Relaxed structures from a DFT study of Ga on Al's site next to a vacancy of N in AlN (P63mc)

They can include metastable forms, forms that only their symmetry keeps from distorting, and reference structures, such as a clean host or a free molecule. Many lattices were held, and may come from another functional. Learned potentials proposed many of the starting structures, and made any amorphous part.

A supercell with the defect (79 Al, 1 Ga and 79 N atoms, charge +1), relaxed in r2SCAN:
159
Lattice="-12.4285 0 0 6.2142 -5.3817 9.9579 -1.5536 13.4542 0" pbc="T T T"
Al -12.428 1.799 0.001
Al -9.32 1.794 0.005
Al -6.213 1.789 0.003
Al -3.107 1.794 0.001
Al -10.874 4.486 0.003
Al -7.771 4.48 0.005
Al -4.665 4.473 0.003
Al -1.555 4.478 0.001
Al -3.12 7.104 0.028
Al -12.426 7.174 0.006
Al -9.321 7.174 0
Al -6.226 7.166 0.005
Al -10.865 9.87 0.002
Al -7.762 9.869 0.002
Al -1.495 9.914 0.029
Al -12.419 12.567 0.003
Al -9.317 12.556 0.002
Al -6.212 12.551 0.003
Al -3.105 12.573 0.004
N -10.877 -0.901 1.899
N -7.765 -0.9 1.901
N -4.654 -0.902 1.899
N -1.552 -0.897 1.898
N -9.321 1.793 1.908
N -6.212 1.792 1.903
N -3.107 1.795 1.899
N -0.001 1.794 1.9
N -10.875 4.485 1.906
N -7.769 4.483 1.908
N -4.66 4.489 1.9
N -1.556 4.49 1.897
N -9.321 7.177 1.9
N -6.213 7.174 1.899
N -3.106 7.183 1.894
N -0.002 7.178 1.899
N -10.877 9.865 1.897
N -7.761 9.864 1.897
N -4.644 9.857 1.938
N -1.559 9.862 1.894
Al -10.877 0.896 2.488
Al -7.765 0.894 2.489
Al -4.658 0.894 2.489
Al -1.555 0.899 2.49
Al -9.322 3.586 2.492
Al -6.213 3.585 2.49
Al -3.108 3.587 2.49
Al -0.003 3.587 2.486
Al -10.873 6.281 2.487
Al -7.769 6.279 2.489
Al -4.67 6.277 2.499
Al -1.546 6.276 2.497
Al -9.318 8.971 2.488
Al -6.216 8.965 2.496
Al -3.101 8.967 2.516
Al 0.008 8.966 2.498
Al -10.873 11.661 2.492
Al -7.763 11.659 2.491
Al -4.657 11.665 2.496
Al -1.556 11.67 2.499
N -9.321 -1.793 4.39
N -6.212 -1.793 4.39
N -3.106 -1.795 4.392
N -0.001 -1.797 4.392
N -7.767 0.896 4.393
N -4.66 0.896 4.389
N -1.556 0.895 4.388
N 1.551 0.894 4.39
N -9.323 3.589 4.409
N -6.213 3.589 4.393
N -3.109 3.588 4.389
N -0.006 3.588 4.386
N -7.765 6.282 4.391
N -4.658 6.281 4.392
N -1.556 6.281 4.389
N 1.552 6.286 4.387
N -9.32 8.974 4.386
N -6.212 8.97 4.393
N -3.101 8.967 4.401
N -0.001 8.973 4.389
Al -7.766 -0.901 4.978
Al -4.659 -0.898 4.981
Al -1.555 -0.898 4.984
Al 1.553 -0.901 4.98
Al -9.323 1.782 4.959
Al -6.211 1.791 4.976
Al -3.108 1.792 4.978
Al -0.006 1.791 4.972
Al -7.759 4.492 4.96
Al -4.658 4.485 4.98
Al -1.559 4.485 4.977
Al 1.538 4.494 4.953
Al -9.32 7.183 4.972
Al -6.211 7.18 4.982
Al -3.106 7.175 4.992
Al -0.003 7.181 4.979
Al -7.766 9.869 4.98
Al -4.659 9.867 4.985
Al -1.551 9.867 4.992
Al 1.555 9.868 4.98
N -6.213 -3.586 6.88
N -3.106 -3.589 6.883
N 0.001 -3.588 6.886
N 3.107 -3.587 6.879
N -7.77 -0.894 6.881
N -4.66 -0.896 6.881
N -1.554 -0.899 6.881
N 1.552 -0.897 6.881
N -6.217 1.795 6.879
N -3.109 1.794 6.879
N -0.003 1.79 6.871
N 3.102 1.795 6.888
N -7.771 4.488 6.888
N -4.665 4.485 6.882
N -1.557 4.486 6.875
N 1.541 4.492 6.871
N -9.319 7.179 6.871
N -6.214 7.175 6.882
N -3.107 7.174 6.886
N -0.002 7.177 6.875
Al 3.093 3.596 7.31
Al -6.213 -1.793 7.468
Al -3.108 -1.795 7.472
Al -0.003 -1.795 7.472
Al 3.106 -1.795 7.468
Al -7.762 0.895 7.461
Al -4.659 0.895 7.468
Al -1.558 0.894 7.467
Al 1.539 0.891 7.461
Al -6.209 3.583 7.462
Al -3.108 3.587 7.466
Al -0.014 3.58 7.454
Al -7.77 6.294 7.461
Al -4.66 6.28 7.471
Al -1.553 6.279 7.47
Al 1.553 6.295 7.455
Al -6.213 8.973 7.47
Al -3.107 8.97 7.475
Al 0 8.97 7.472
Al 3.108 8.975 7.466
N -0.011 3.56 9.345
N 1.572 6.3 9.345
N -4.662 -4.483 9.371
N -1.553 -4.486 9.374
N 1.557 -4.489 9.371
N 4.664 -4.479 9.366
N -6.215 -1.786 9.37
N -3.109 -1.794 9.373
N -0.001 -1.794 9.373
N 3.106 -1.79 9.368
N -4.666 0.901 9.37
N -1.557 0.891 9.369
N 1.55 0.901 9.363
N 4.652 0.915 9.365
N -6.231 3.587 9.365
N -3.106 3.587 9.367
N -7.772 6.28 9.363
N -4.662 6.278 9.371
N -1.548 6.275 9.369
Ga 1.637 4.436 9.932
